Relaxed structures: Fm-3m KCl(100) on P-4m2 InGaSb2(100) [zincblende (110)]

3 cells of KCl(100) on 2 of InGaSb2(100), with [011] along [010]; the film is strained by +0.7% and −3.5% in the plane and +0.5% along its normal. The learned potential PET-MAD placed the film on the substrate, for up to three pairs of terminations. DFT then relaxed up to 6 Å on each side of the interface, with the rest of the substrate held and the rest of the film rigid, and the same atoms of each slab alone.

The interface (18 Cl, 10 Ga, 10 In, 18 K and 20 Sb atoms), relaxed in r2SCAN+rVV10:
76
Lattice="4.4447 0 0 0 12.7764 0 0 0 53.76" pbc="T T F"
Sb 4.442 1.559 7.217
Sb 4.442 7.947 7.217
Ga 2.219 2.757 8.077
Ga 2.219 9.146 8.077
In 0.003 0.079 9.649
In 0.003 6.468 9.649
Sb 2.222 4.736 9.81
Sb 2.222 11.124 9.81
Sb 0 1.708 11.977
Ga 2.222 3.194 11.977
Sb 0 8.096 11.977
Ga 2.222 9.582 11.977
In 0 0 14.2
Sb 2.222 4.681 14.2
In 0 6.388 14.2
Sb 2.222 11.069 14.2
Sb 0 1.708 16.422
Ga 2.222 3.194 16.422
Sb 0 8.096 16.422
Ga 2.222 9.582 16.422
In 0 0 18.644
Sb 2.222 4.681 18.644
In 0 6.388 18.644
Sb 2.222 11.069 18.644
Sb 0 1.708 20.867
Ga 2.222 3.194 20.867
Sb 0 8.096 20.867
Ga 2.222 9.582 20.867
Sb 2.219 11.132 23.036
Sb 2.22 4.645 23.096
In 4.442 6.358 23.067
In 4.441 0.068 23.156
Sb 4.44 8.181 25.222
Ga 2.217 9.67 25.236
Ga 2.217 3.22 25.368
Sb 4.439 1.712 25.467
In 4.438 6.055 26.972
In 4.438 12.41 27.397
Sb 2.215 10.751 27.612
Sb 2.215 4.566 27.677
Cl 4.438 0.448 30.134
K 2.216 2.641 30.684
K 2.216 6.826 30.861
Cl 4.439 4.705 31.046
Cl 4.437 8.945 31.032
K 2.214 11.023 30.95
Cl 2.224 2.497 33.93
K 0.002 0.436 34.016
K 0.003 4.681 34.036
K 0.004 8.914 34.048
Cl 2.225 11.117 34.03
Cl 2.225 6.806 34.062
Cl 0.002 0.42 37.148
K 2.224 2.55 37.148
Cl 0.002 4.679 37.148
K 2.224 6.808 37.148
Cl 0.002 8.938 37.148
K 2.224 11.067 37.148
K 0.002 0.42 40.285
Cl 2.224 2.55 40.285
K 0.002 4.679 40.285
Cl 2.224 6.808 40.285
K 0.002 8.938 40.285
Cl 2.224 11.067 40.285
Cl 0.006 0.424 43.418
K 2.231 2.554 43.418
Cl 0.006 4.683 43.418
K 2.231 6.813 43.418
Cl 0.006 8.942 43.418
K 2.231 11.072 43.418
K 0 0.422 46.523
Cl 2.221 2.552 46.547
K 0 4.681 46.523
Cl 2.221 6.811 46.547
K 0 8.94 46.523
Cl 2.221 11.069 46.547

The strained slab of Fm-3m KCl(100) alone (18 Cl and 18 K atoms), relaxed in r2SCAN+rVV10:
36
Lattice="4.4447 0 0 0 12.7764 0 0 0 28.8" pbc="T T F"
Cl 0.016 0.424 6.569
K 2.23 2.554 6.6
Cl 0.007 4.685 6.577
K 2.236 6.808 6.597
Cl 0.012 8.943 6.573
K 2.241 11.069 6.592
K 0.008 0.419 9.692
Cl 2.224 2.548 9.702
K 0 4.681 9.7
Cl 2.221 6.806 9.702
K 4.444 8.935 9.699
Cl 2.229 11.064 9.701
Cl 0.003 0.421 12.832
K 2.225 2.551 12.832
Cl 0.003 4.68 12.832
K 2.225 6.81 12.832
Cl 0.003 8.939 12.832
K 2.225 11.068 12.832
K 0.003 0.421 15.97
Cl 2.225 2.551 15.97
K 0.003 4.68 15.97
Cl 2.225 6.81 15.97
K 0.003 8.939 15.97
Cl 2.225 11.068 15.97
Cl 0.007 0.425 19.102
K 2.232 2.555 19.102
Cl 0.007 4.684 19.102
K 2.232 6.814 19.102
Cl 0.007 8.943 19.102
K 2.232 11.073 19.102
K 0.001 0.423 22.207
Cl 2.222 2.553 22.231
K 0.001 4.682 22.207
Cl 2.222 6.812 22.231
K 0.001 8.941 22.207
Cl 2.222 11.071 22.231

The interface (18 Cl, 10 Ga, 10 In, 18 K and 20 Sb atoms), relaxed in r2SCAN+rVV10:
76
Lattice="4.4447 0 0 0 12.7764 0 0 0 53.76" pbc="T T F"
Sb 2.215 4.46 7.116
Sb 2.215 10.848 7.116
In 4.438 5.939 7.867
In 4.438 12.327 7.867
Ga 2.228 3.246 9.498
Ga 2.228 9.634 9.498
Sb 0.003 1.752 9.558
Sb 0.003 8.14 9.558
In 0 0 11.776
Sb 2.222 4.681 11.776
In 0 6.388 11.776
Sb 2.222 11.069 11.776
Sb 0 1.708 13.998
Ga 2.222 3.194 13.998
Sb 0 8.096 13.998
Ga 2.222 9.582 13.998
In 0 0 16.22
Sb 2.222 4.681 16.22
In 0 6.388 16.22
Sb 2.222 11.069 16.22
Sb 0 1.708 18.443
Ga 2.222 3.194 18.443
Sb 0 8.096 18.443
Ga 2.222 9.582 18.443
In 0 0 20.665
Sb 2.222 4.681 20.665
In 0 6.388 20.665
Sb 2.222 11.069 20.665
Sb 4.44 1.673 22.932
Ga 2.217 3.173 22.856
Sb 4.44 8.07 22.927
Ga 2.218 9.566 22.857
Sb 2.213 4.716 25.047
Sb 2.215 11.079 25.062
In 4.437 0.023 25.247
In 4.436 6.433 25.243
Ga 2.21 2.758 26.818
Ga 2.21 9.11 26.826
Sb 4.433 1.563 27.628
Sb 4.432 7.906 27.675
Cl 2.193 3.01 30.883
K 4.415 5.157 30.93
Cl 2.192 11.485 30.944
Cl 2.192 7.264 31.029
K 4.415 0.835 31.079
K 4.414 9.381 31.074
Cl 4.41 0.861 34.131
K 2.188 3.001 34.078
Cl 4.41 5.112 34.078
K 2.188 7.238 34.126
Cl 4.41 9.38 34.139
K 2.188 11.502 34.111
K 4.407 0.853 37.239
Cl 2.185 2.982 37.239
K 4.407 5.112 37.239
Cl 2.185 7.241 37.239
K 4.407 9.37 37.239
Cl 2.185 11.5 37.239
Cl 4.407 0.853 40.376
K 2.185 2.982 40.376
Cl 4.407 5.112 40.376
K 2.185 7.241 40.376
Cl 4.407 9.37 40.376
K 2.185 11.5 40.376
K 4.414 0.857 43.508
Cl 2.189 2.986 43.508
K 4.414 5.116 43.508
Cl 2.189 7.245 43.508
K 4.414 9.375 43.508
Cl 2.189 11.504 43.508
Cl 4.404 0.855 46.637
K 2.183 2.984 46.613
Cl 4.404 5.114 46.637
K 2.183 7.243 46.613
Cl 4.404 9.373 46.637
K 2.183 11.502 46.613
